Relaxed surfaces of B2O3 (I213)

Miller indices refer to the conventional cell with roughly a = 13.5 Å. A slab's termination, or an adsorbate's site, needn't be the most stable one. Unless it was free, the lattice is the bulk crystal's, which may come from another functional.

A (110) slab (24 B and 36 O atoms), relaxed in r2SCAN with the first 30 atoms held:
60
Lattice="11.9458 0 0 -3.9819 11.2626 0 0 0 31.6359" pbc="T T F"
O 4.118 5.535 11.392
B 5.413 5.919 11.468
O 8.001 6.829 11.651
O 5.984 6.116 12.702
B 7.278 6.578 12.791
O 7.828 6.847 13.997
B 7.758 6.238 15.204
O 7.754 4.865 15.292
O 7.754 7.004 16.344
B 7.758 4.261 16.526
O 7.828 2.912 16.602
B 7.278 2.001 17.438
B 7.758 6.395 17.577
O 7.754 5.024 17.671
O 8.001 0.888 17.791
O 5.984 2.155 17.882
B 3.443 11.182 18.58
B 5.413 1.186 18.67
O 7.828 7.135 18.708
O 5.984 8.622 18.722
O 4.118 10.047 18.874
O 6.134 0.069 19.026
O 4.118 1.312 19.04
B 7.278 8.314 19.078
B 5.413 9.789 19.168
O 8.001 9.176 19.866
O 6.134 10.655 19.957
O 2.152 0.538 20.077
B 3.443 0.999 20.171
B 7.425 10.344 20.31
O 0.635 11.182 7.017
O 0.155 8.833 7.586
B 0.058 10.153 7.77
B 4.041 0.666 8.053
B -0.527 7.786 8.131
O 4.133 1.972 8.294
O 0.155 6.622 8.37
O -1.867 7.88 8.406
O 2.103 3.104 8.771
O -0.547 10.9 8.797
B -0.502 5.55 8.936
B 3.449 2.927 8.975
B 9.435 6.822 9.004
O 0.147 4.376 9.125
O -1.829 5.656 9.268
O 8.115 6.914 9.29
B 1.463 4.161 9.372
O 4.14 3.751 9.826
O 2.142 4.976 10.246
O 6.13 6.181 10.324
B 7.424 6.627 10.416
B 3.478 4.767 10.479
O -3.848 11.17 21.146
B 1.421 0.302 21.219
O 4.025 1.185 21.408
O 1.989 0.522 22.455
B 3.287 0.943 22.532
O 3.884 1.137 23.749
B 3.418 0.977 24.974
O 3.047 0.849 26.119

A (110) slab (24 B and 36 O atoms), relaxed in r2SCAN with the first 30 atoms held:
60
Lattice="11.9458 0 0 -3.9819 11.2626 0 0 0 31.4809" pbc="T T F"
O 4.019 3.545 11.252
O 2.152 5.024 11.344
O 6.134 6.169 11.464
B 7.425 6.63 11.557
B 3.443 4.713 11.696
O 4.118 5.535 12.532
B 5.413 5.919 12.609
O 8.001 6.829 12.791
O 5.984 6.116 13.842
B 7.278 6.578 13.931
O 7.828 6.847 15.137
B 7.758 6.238 16.344
O 7.754 4.865 16.432
O 7.754 7.004 17.484
O 7.828 2.912 17.742
B 7.758 4.261 17.666
B 7.278 2.001 18.578
B 7.758 6.395 18.717
O 7.754 5.024 18.811
O 8.001 0.888 18.931
O 5.984 2.155 19.022
B 3.443 11.182 19.72
B 5.413 1.186 19.81
O 7.828 7.135 19.848
O 5.984 8.622 19.862
O 4.118 10.047 20.014
O 6.134 0.069 20.166
O 4.118 1.312 20.18
B 7.278 8.314 20.218
B 5.413 9.789 20.308
B 3.694 0.544 6.7
O -0.191 10.476 6.698
O 3.647 1.353 7.76
O -0.103 8.511 8.012
B -0.173 9.846 7.955
B -0.668 7.598 8.857
B 3.737 0.739 9.028
O -0.184 10.633 9.078
O 0.051 6.491 9.212
O -1.959 7.773 9.277
B -0.544 5.528 10.004
O 3.823 1.479 10.135
B 9.394 6.81 10.07
O 1.979 2.957 10.168
O 0.12 4.389 10.3
O -1.837 5.69 10.428
O 8.1 6.949 10.42
B 3.277 2.674 10.509
B 1.417 4.141 10.595
O 8.003 9.179 20.993
O 6.134 10.657 21.087
O 2.156 0.535 21.21
B 3.47 0.918 21.317
B 7.428 10.352 21.447
O -3.844 11.179 22.264
B 1.458 0.237 22.364
O 4.103 0.965 22.522
O 2.05 0.31 23.585
B 3.396 0.656 23.689
O 4.002 0.701 24.866

A (111) slab (36 B and 54 O atoms), relaxed in r2SCAN with the first 36 atoms held:
90
Lattice="19.5073 0 0 9.7537 16.8938 0 0 0 24.9757" pbc="T T F"
O 3.734 0.485 10.422
O 17.221 2.991 10.422
O 8.307 13.418 10.422
O 6.112 0.538 10.572
O 15.985 5.024 10.572
O 7.164 11.332 10.572
B 3.645 0.947 11.715
B 16.865 2.683 11.715
B 8.751 13.264 11.715
B 6.019 0.999 11.863
B 15.633 4.713 11.863
B 7.609 11.182 11.863
B 1.232 0.607 12.195
B 18.366 0.763 12.195
O 19.599 1.373 12.191
B 9.663 15.523 12.195
O 10.897 16.128 12.191
O 28.026 16.287 12.191
O 2.438 1.216 12.266
O 17.235 1.504 12.266
O 9.587 14.174 12.266
O 4.785 1.198 12.439
O 16.077 3.545 12.439
O 8.399 12.151 12.439
O 7.149 1.312 12.537
O 14.797 5.535 12.537
O 7.315 10.047 12.537
B 7.519 1.186 13.833
B 14.721 5.919 13.833
B 7.021 9.789 13.833
O 8.307 2.155 14.404
O 13.487 6.116 14.404
O 7.467 8.622 14.404
O 7.164 0.069 14.554
O 15.866 6.169 14.554
O 6.232 10.655 14.554
O 23.997 12.956 7.581
O 17.991 6.859 7.759
O 16.407 14.641 7.831
B 17.677 5.791 8.26
B 15.664 15.474 8.325
O 21.681 12.626 8.392
B 23.015 12.61 8.517
O 17.372 4.591 8.693
B 24.805 12.711 8.699
O 14.796 16.368 8.736
B 20.625 11.911 8.84
O 26.126 12.873 8.85
O 20.708 10.542 8.975
O 19.442 12.555 9.131
B 19.618 9.833 9.395
B 18.357 11.829 9.533
O 19.767 8.49 9.587
O 23.817 12.338 9.636
O 18.428 10.462 9.654
B 4.969 0.159 9.93
B 16.865 4.212 9.918
O 17.173 12.421 9.861
B 7.37 12.534 9.945
B 19.12 7.445 10.036
B 16.546 13.513 10.2
O 18.665 6.45 10.578
O 15.89 14.423 10.684
B 8.773 2 15.689
B 13.388 6.597 15.689
B 7.101 8.296 15.689
B 15.754 6.625 15.837
B 25.402 10.331 15.839
B 17.369 16.831 15.837
O 9.606 2.909 16.238
B 9.673 4.261 16.178
O 10.902 4.873 16.173
O 8.523 5.016 16.173
B 10.981 6.246 16.178
B 8.608 6.386 16.178
O 12.185 6.864 16.238
O 9.836 7.005 16.173
O 7.471 7.121 16.238
O 8.432 0.874 16.407
O 14.535 6.863 16.408
O 6.297 9.156 16.408
O 16.907 6.843 16.544
O 24.637 11.221 16.545
O 16.983 15.724 16.544
B 17.099 7.234 17.79
B 24.205 11.191 17.793
B 17.229 15.36 17.789
O 17.345 7.584 18.923
O 23.782 11.228 18.926
O 17.414 14.97 18.92

A (321) slab (36 B and 54 O atoms), relaxed in r2SCAN with the first 33 atoms held:
90
Lattice="11.9458 0 0 -3.9819 29.7979 0 0 0 24.2638" pbc="T T F"
O 4.118 29.121 10.083
O 7.754 10.608 10.301
O 4.019 18.31 10.277
O 7.754 12.974 10.594
B 1.431 18.879 11.01
O 9.966 0.3 11.13
B 11.259 0.766 11.063
B 3.443 17.653 11.339
O 0.136 19.12 11.319
B 7.758 10.441 11.664
O 2.152 17.941 11.712
B 7.758 12.801 11.959
O 4.118 16.677 11.989
O -0.136 1.415 12.115
O 7.828 9.191 12.178
O 5.984 15.281 12.312
B 5.413 16.53 12.351
O 7.754 11.537 12.496
B -0.539 19.194 12.489
O -1.83 18.728 12.552
B 7.278 15.107 12.749
O 7.828 13.871 12.785
O 6.134 17.606 12.814
O 8.001 16.179 13.211
B 7.425 17.428 13.248
B 7.278 8.605 13.266
B 11.74 1.235 13.454
O 5.984 8.896 13.635
O 0.037 19.786 13.59
B 9.395 18.866 13.716
O 8.1 18.479 13.769
O 8.001 7.668 13.963
O 7.754 29.764 13.987
O 7.708 10.471 6.469
O -1.53 28.48 6.801
B 7.719 11.209 7.429
O 4.625 22.34 7.801
O 0.408 27.304 7.769
B -0.751 27.958 7.843
B -2.384 28.712 7.884
O -3.636 29.182 7.885
O 2.241 25.94 8.276
O 7.73 12.07 8.428
B 1.609 27.157 8.371
B 4.04 23.314 8.622
O 4.198 24.638 8.597
B 3.971 21.518 8.725
O 4.021 20.184 8.845
B 3.521 25.8 8.754
O -1.591 28.218 8.939
O 6.206 29.181 8.946
B 7.521 29.572 8.927
O 2.219 28.211 9.009
O 4.154 26.863 9.35
O 3.353 22.492 9.534
B 3.505 28.071 9.473
B 3.347 19.362 9.701
B 7.745 11.875 9.785
O 0.066 0.555 9.933
O 2.023 19.577 9.986
B 5.433 29.452 10.053
O -0.212 2.323 14.291
B -0.683 19.895 14.744
B 5.472 8.348 14.784
O -1.976 19.457 14.82
B 7.412 7.005 15.017
O 4.333 8.872 15.294
B 7.791 29.602 15.342
O 6.146 7.345 15.432
O 2.339 7.413 15.53
O 8.056 5.984 15.632
B -0.187 2.149 15.657
B 3.162 8.514 15.813
O -0.076 20.459 15.834
O 7.795 28.325 15.839
B 9.365 5.845 15.948
O 9.92 4.592 16.006
O 11.805 0.876 16.187
O 10.126 6.954 16.247
B 11.233 4.445 16.39
B 1.518 8.131 16.421
O -0.165 3.209 16.488
B -0.502 6.796 16.585
O 0.041 5.545 16.715
O 2.356 9.207 16.725
O 0.254 7.912 16.798
B -0.51 20.648 17.067
B 7.811 27.88 17.081
O -0.847 20.842 18.213
O 7.823 27.407 18.195
